Relaxed point defects in Co2TaAl (Fm-3m)

Each is one defect in a periodic cell, named by the atoms that it adds and removes. Nearby atoms may have rearranged, and its site needn't be the most stable one. Unless it was free, the lattice is the bulk crystal's, which may come from another functional.

One Co vacancy (Al16Co31Ta16, net moment 29 μB), relaxed in r2SCAN:
63
Lattice="-5.9212 5.9212 -5.9212 5.9212 5.9212 -5.9212 5.9212 -5.9212 -5.9212" pbc="T T T"
Al 2.96 2.96 -14.793
Ta 5.917 2.96 -14.799
Ta 2.96 5.917 -14.799
Al 5.916 5.916 -14.798
Co 4.439 1.484 -13.321
Co 1.484 4.439 -13.321
Co 4.414 4.414 -13.296
Al 8.892 0.001 -11.842
Ta 0.07 0.07 -11.772
Ta 2.89 2.89 -11.772
Al 5.911 2.96 -11.842
Al 2.96 5.911 -11.842
Ta 5.917 5.917 -11.842
Al 0.001 8.892 -11.842
Co 4.439 -1.478 -10.358
Co 4.46 1.48 -10.362
Co 7.402 1.48 -10.362
Co 10.343 1.48 -10.362
Co -1.478 4.439 -10.358
Co 4.439 4.439 -10.366
Co 1.48 4.46 -10.362
Co 1.48 7.402 -10.362
Co 1.48 10.343 -10.362
Ta 2.89 0.07 -8.952
Ta 0.07 2.89 -8.952
Al 2.96 -2.95 -8.883
Ta 5.917 -2.957 -8.883
Al 5.911 0.001 -8.883
Al -2.95 2.96 -8.883
Al 2.966 2.966 -8.877
Ta 5.922 2.965 -8.878
Ta -2.957 5.917 -8.883
Al 0.001 5.911 -8.883
Ta 2.965 5.922 -8.878
Co 1.484 -1.478 -7.404
Co 4.414 -1.453 -7.429
Co -1.478 1.484 -7.404
Co 1.48 1.48 -7.383
Co 4.439 1.476 -7.404
Co 7.402 1.48 -7.402
Co -1.453 4.414 -7.429
Co 1.476 4.439 -7.404
Co 7.397 4.443 -7.4
Co 4.468 4.468 -7.375
Co 1.48 7.402 -7.402
Co 4.443 7.397 -7.4
Ta 2.96 -2.957 -5.925
Al 5.916 -2.956 -5.926
Al 2.96 0.001 -5.931
Ta 5.917 0.001 -5.925
Ta -2.957 2.96 -5.925
Al 0.001 2.96 -5.931
Ta 2.965 2.965 -5.92
Al -2.956 5.916 -5.926
Ta 0.001 5.917 -5.925
Co 1.48 -1.48 -4.441
Co -1.48 1.48 -4.441
Co 1.48 1.48 -4.441
Co 4.441 1.48 -4.441
Co 1.48 4.441 -4.441
Co 4.443 4.443 -4.445
Al 0.001 0.001 -2.95
Co 1.48 1.48 -1.499

One Ta vacancy (Al16Co32Ta15, net moment 33 μB), relaxed in r2SCAN:
63
Lattice="-5.9212 5.9212 -5.9212 5.9212 5.9212 -5.9212 5.9212 -5.9212 -5.9212" pbc="T T T"
Co 4.474 4.475 -16.315
Al 2.958 2.958 -14.785
Ta 5.916 2.973 -14.802
Ta 2.973 5.917 -14.802
Co 4.436 1.488 -13.314
Co 7.404 1.487 -13.323
Co 1.487 4.436 -13.314
Co 4.417 4.418 -13.294
Co 1.486 7.405 -13.323
Co 0.047 0.048 -11.795
Al 2.946 0.006 -11.837
Ta 5.921 0.003 -11.84
Al 0.005 2.946 -11.837
Ta 2.915 2.915 -11.774
Al 5.921 2.964 -11.84
Ta 0.002 5.921 -11.84
Al 2.963 5.922 -11.84
Co 4.436 -1.471 -10.355
Co 7.404 -1.48 -10.356
Co 10.39 1.441 -10.402
Co 4.461 1.484 -10.359
Co 7.41 1.484 -10.358
Co -1.472 4.436 -10.355
Co 4.443 4.444 -10.364
Co 1.483 4.462 -10.359
Co -1.481 7.405 -10.356
Co 1.484 7.41 -10.358
Co 1.44 10.39 -10.402
Ta 5.916 -2.96 -8.869
Al 2.958 -2.943 -8.884
Al 0.005 0.006 -8.896
Al 5.921 0.003 -8.879
Ta 2.915 0.068 -8.927
Ta 0.068 2.915 -8.927
Al -2.943 2.958 -8.884
Al 2.972 2.972 -8.87
Ta 5.929 2.972 -8.87
Ta -2.96 5.917 -8.869
Al 0.002 5.922 -8.879
Ta 2.972 5.929 -8.87
Co 4.474 -4.473 -7.368
Co 1.487 -1.471 -7.406
Co 4.417 -1.451 -7.425
Co -1.472 1.488 -7.406
Co 1.483 1.484 -7.381
Co 4.443 1.479 -7.399
Co -1.452 4.418 -7.425
Co 1.478 4.444 -7.399
Co -4.474 4.475 -7.368
Co 4.484 4.484 -7.358
Ta 2.973 -2.96 -5.926
Ta 0.002 0.003 -5.921
Al 2.963 0.003 -5.921
Ta -2.96 2.973 -5.926
Al 0.002 2.964 -5.921
Ta 2.972 2.972 -5.913
Al 5.921 2.961 -5.921
Al 2.961 5.921 -5.921
Co 1.486 -1.48 -4.438
Co -1.481 1.487 -4.438
Co 1.484 1.484 -4.432
Al 0 0 -2.96
Co 1.44 1.441 -1.452

One Al vacancy (Al15Co32Ta16, net moment 29 μB), relaxed in r2SCAN:
63
Lattice="-5.9212 5.9212 -5.9212 5.9212 5.9212 -5.9212 5.9212 -5.9212 -5.9212" pbc="T T T"
Co 1.483 1.483 -13.323
Co 4.438 1.483 -13.323
Co 1.483 4.438 -13.323
Co 4.438 4.438 -13.323
Al 2.961 0.003 -11.839
Al 0.003 2.961 -11.839
Ta 2.961 2.961 -11.791
Al 5.918 2.961 -11.839
Al 2.961 5.918 -11.839
Co 1.483 -1.48 -10.359
Co 4.438 -1.48 -10.359
Co -1.48 1.483 -10.359
Co 1.477 1.477 -10.366
Co 4.445 1.477 -10.366
Co 7.402 1.483 -10.359
Co -1.48 4.438 -10.359
Co 1.477 4.445 -10.366
Co 4.445 4.445 -10.366
Co 7.402 4.438 -10.359
Co 1.483 7.402 -10.359
Co 4.438 7.402 -10.359
Al 0.003 0.003 -8.882
Al 5.918 0.003 -8.882
Ta 8.882 0 -8.882
Ta 2.961 0.052 -8.882
Ta 0.052 2.961 -8.882
Ta 5.87 2.961 -8.882
Al 0.003 5.918 -8.882
Ta 2.961 5.87 -8.882
Al 5.918 5.918 -8.882
Ta 0 8.882 -8.882
Co 1.483 -1.48 -7.405
Co 4.438 -1.48 -7.405
Co -1.48 1.483 -7.405
Co 1.477 1.477 -7.398
Co 4.445 1.477 -7.398
Co 7.402 1.483 -7.405
Co -1.48 4.438 -7.405
Co 1.477 4.445 -7.398
Co 4.445 4.445 -7.398
Co 7.402 4.438 -7.405
Co 1.483 7.402 -7.405
Co 4.438 7.402 -7.405
Ta 2.961 2.961 -5.973
Ta 2.961 -2.961 -5.921
Ta 0 0 -5.921
Al 2.961 0.003 -5.925
Ta 5.921 0 -5.921
Ta -2.961 2.961 -5.921
Al 0.003 2.961 -5.925
Al 5.918 2.961 -5.925
Ta 0 5.921 -5.921
Al 2.961 5.918 -5.925
Co 1.483 1.483 -4.441
Co 4.438 1.483 -4.441
Co 1.483 4.438 -4.441
Co 4.438 4.438 -4.441
Al 2.961 -2.961 -2.961
Ta 2.961 0 -2.961
Al -2.961 2.961 -2.961
Ta 0 2.961 -2.961
Al 2.961 2.961 -2.961
Ta 0 0 0
